Tetragonal SrCaB4C4 from first principles

This crystal was derived from SrB2C2 (I4/mcm; itself a constructed crystal) by replacing 50% of the Sr by Ca in an ordered pattern, then rearranging the Ca and Sr atoms into a pattern of space group P4/mcc.

How was it computed?
HSE06: hybrid DFT (VASP), gave the structure
r2SCAN: meta-GGA DFT (VASP), relaxed for itself

Computing times, on virtual CPUs of a shared AMD EPYC server
Method | k-points | One run
HSE06 (VASP) | 3×3×2 | 7.2 min on 8 CPUs
r2SCAN (VASP) | 4×4×3 | 2.3 min on 1 CPU
LAK (VASP) | 4×4×3 | 6.4 min on 1 CPU
MVS (VASP) | 4×4×3 | 2.3 min on 1 CPU
HSE12 (VASP) | 2×2×2 | 2.4 min on 6 CPUs
One run is the wall time to compute the 20-atom cell from scratch, at fixed geometry with those k-points, plus any analysis of its bands, orbitals and charges, which differs between methods. Semilocal runs correct the energies, forces and stresses of HSE06 (VASP) for a coarse k-mesh, and a single run's time leaves them out.

The formation energy's elemental references include diamond-cubic C. The HSE06 k-mesh is coarse, which can put its gap about 0.05 eV off.

What does the calculation predict?
Property | Method and value
Band gap (eV) | HSE06 gives 0.95, r2SCAN gives 0.63
Formation energy (eV/atom) | HSE06 gives −0.342, r2SCAN gives −0.439
Volume per atom (Å³) | HSE06 gives 11.26, r2SCAN gives 11.29

In HSE06 the gap is indirect. PBEsol in the program GPAW disagrees on the band gap, giving 0.36 eV. LDA in the program Quantum ESPRESSO disagrees on the band gap, giving 0.37 eV. GLLB-SC in the program GPAW has no result, as it failed a test of convergence.

What is known of its stability?
At 0 K, PBEsol in the program GPAW finds no imaginary vibration at the zone centre. In HSE06 another ordering, of space group P4/nbm, lies 10 meV/atom lower.

Where are the atoms?
The crystal is tetragonal (P4/mcc). Its primitive cell in POSCAR format:
SrCaB4C4
1.0
-5.3644 0 0
0 -5.3644 0
0 0 7.8261
B C Ca Sr
8 8 2 2
Direct
0.8619 0.3593 0
0.3593 0.8619 0.5
0.6407 0.1381 0.5
0.1381 0.6407 0
0.6407 0.8619 0
0.1381 0.3593 0.5
0.8619 0.6407 0.5
0.3593 0.1381 0
0.1576 0.6597 0.5
0.6597 0.1576 0
0.3403 0.8424 0
0.8424 0.3403 0.5
0.8424 0.6597 0
0.3403 0.1576 0.5
0.6597 0.8424 0.5
0.1576 0.3403 0
0 0 0.25
0 0 0.75
0.5 0.5 0.75
0.5 0.5 0.25